Relaxed surfaces of TaCaN2 (R-3m)

Miller indices refer to the conventional cell with roughly a = 3.1 Å, c = 16.7 Å. A slab's termination, or an adsorbate's site, needn't be the most stable one. Unless it was free, the lattice is the bulk crystal's, which may come from another functional.

A (10-14) slab with H added as an adsorbate (8 Ca, 1 H, 16 N and 8 Ta atoms), relaxed in RPBE with the first 16 atoms held:
33
Lattice="6.3935 0 0 0 6.7194 0 0 0 22.1915" pbc="T T F"
Ca 1.598 1.799 6.232
Ca 4.795 1.799 6.232
N 0 3.807 6.296
N 3.197 3.807 6.296
N 0 6.65 6.421
N 3.197 6.65 6.421
Ta 1.598 5.199 6.612
Ta 4.795 5.199 6.612
N 1.598 5.212 8.572
N 4.795 5.212 8.572
N 1.598 1.55 8.678
N 4.795 1.55 8.678
Ca 0 3.296 8.716
Ca 3.197 3.296 8.716
Ta 0 0.106 8.781
Ta 3.197 0.106 8.781
Ta 1.569 1.458 10.931
Ta 4.825 1.459 10.932
N 6.393 0.003 11.044
Ca 1.572 4.948 10.991
Ca 4.82 4.948 10.991
N 3.196 6.717 10.994
N 3.195 3.057 11.112
N -0.001 3.003 11.17
Ta 3.191 2.983 13.057
N 1.679 1.597 13.165
N 4.716 1.602 13.166
Ta 6.389 3.262 13.334
N 1.576 4.496 13.425
N 4.818 4.5 13.426
Ca 3.197 6.423 13.455
Ca 0 6.649 13.53
H 0.004 2.598 15.074

A (10-14) slab with H added as an adsorbate (8 Ca, 1 H, 16 N and 8 Ta atoms), relaxed in RPBE with the first 16 atoms held:
33
Lattice="6.3935 0 0 0 6.7194 0 0 0 22.1915" pbc="T T F"
Ca 1.598 1.799 6.232
Ca 4.795 1.799 6.232
N 0 3.807 6.296
N 3.197 3.807 6.296
N 0 6.65 6.421
N 3.197 6.65 6.421
Ta 1.598 5.199 6.612
Ta 4.795 5.199 6.612
N 1.598 5.212 8.572
N 4.795 5.212 8.572
N 1.598 1.55 8.678
N 4.795 1.55 8.678
Ca 0 3.296 8.716
Ca 3.197 3.296 8.716
Ta 0 0.106 8.781
Ta 3.197 0.106 8.781
Ta 1.599 1.406 10.925
Ta 4.796 1.403 10.916
Ca 1.598 4.964 11.008
Ca 4.795 4.976 11.035
N 0.003 6.712 11.026
N 3.195 6.712 11.026
N 3.208 3.031 11.115
N 6.382 3.031 11.115
N 1.602 1.586 13.145
Ta -0.001 3.031 13.074
Ta 3.192 3.031 13.074
N 4.799 1.555 13.242
N 1.602 4.353 13.343
N 4.798 4.38 13.421
Ca 0.069 6.418 13.792
Ca 3.134 6.419 13.792
H 1.6 6.509 15.377

A (10-14) slab with S added as an adsorbate (8 Ca, 16 N, 1 S and 8 Ta atoms), relaxed in RPBE with the first 16 atoms held:
33
Lattice="6.3935 0 0 0 6.7194 0 0 0 22.1915" pbc="T T F"
Ca 1.598 1.799 6.232
Ca 4.795 1.799 6.232
N 0 3.807 6.296
N 3.197 3.807 6.296
N 0 6.65 6.421
N 3.197 6.65 6.421
Ta 1.598 5.199 6.612
Ta 4.795 5.199 6.612
N 1.598 5.212 8.572
N 4.795 5.212 8.572
N 1.598 1.55 8.678
N 4.795 1.55 8.678
Ca 0 3.296 8.716
Ca 3.197 3.296 8.716
Ta 0 0.106 8.781
Ta 3.197 0.106 8.781
N 3.195 0.025 10.938
N 6.393 0.035 11.045
Ta 1.538 1.484 10.959
Ta 4.868 1.498 10.977
Ca 1.546 4.951 11.034
Ca 4.837 4.957 11.034
N 6.387 3.002 11.143
N 3.192 3.094 11.112
N 1.7 1.594 13.095
N 4.697 1.598 13.091
Ta 3.176 3.047 13.062
N 1.599 4.479 13.437
N 4.787 4.487 13.445
Ta 6.375 3.225 13.54
Ca 3.196 6.444 13.505
Ca 0 0.007 13.824
S 6.384 2.274 15.652

A (10-14) slab (8 Ca, 16 N and 8 Ta atoms), relaxed in RPBE with the first 16 atoms held:
32
Lattice="6.3935 0 0 0 6.7194 0 0 0 22.1915" pbc="T T F"
Ca 1.598 1.799 6.232
Ca 4.795 1.799 6.232
N 0 3.807 6.296
N 3.197 3.807 6.296
N 0 6.65 6.421
N 3.197 6.65 6.421
Ta 1.598 5.199 6.612
Ta 4.795 5.199 6.612
N 1.598 5.212 8.572
N 4.795 5.212 8.572
N 1.598 1.55 8.678
N 4.795 1.55 8.678
Ca 0 3.296 8.716
Ca 3.197 3.296 8.716
Ta 0 0.106 8.781
Ta 3.197 0.106 8.781
Ta 1.6 1.41 10.908
Ta 4.797 1.413 10.909
Ca 1.596 4.943 10.976
Ca 4.793 4.944 10.976
N 3.197 6.69 11.013
N 6.393 6.688 11.01
N 3.195 3.026 11.118
N 6.391 3.026 11.118
Ta 3.193 3.037 13.077
Ta 6.393 3.036 13.078
N 1.595 1.589 13.269
N 4.791 1.589 13.271
N 1.595 4.431 13.393
N 4.791 4.43 13.395
Ca 3.194 6.44 13.462
Ca 6.391 6.439 13.462
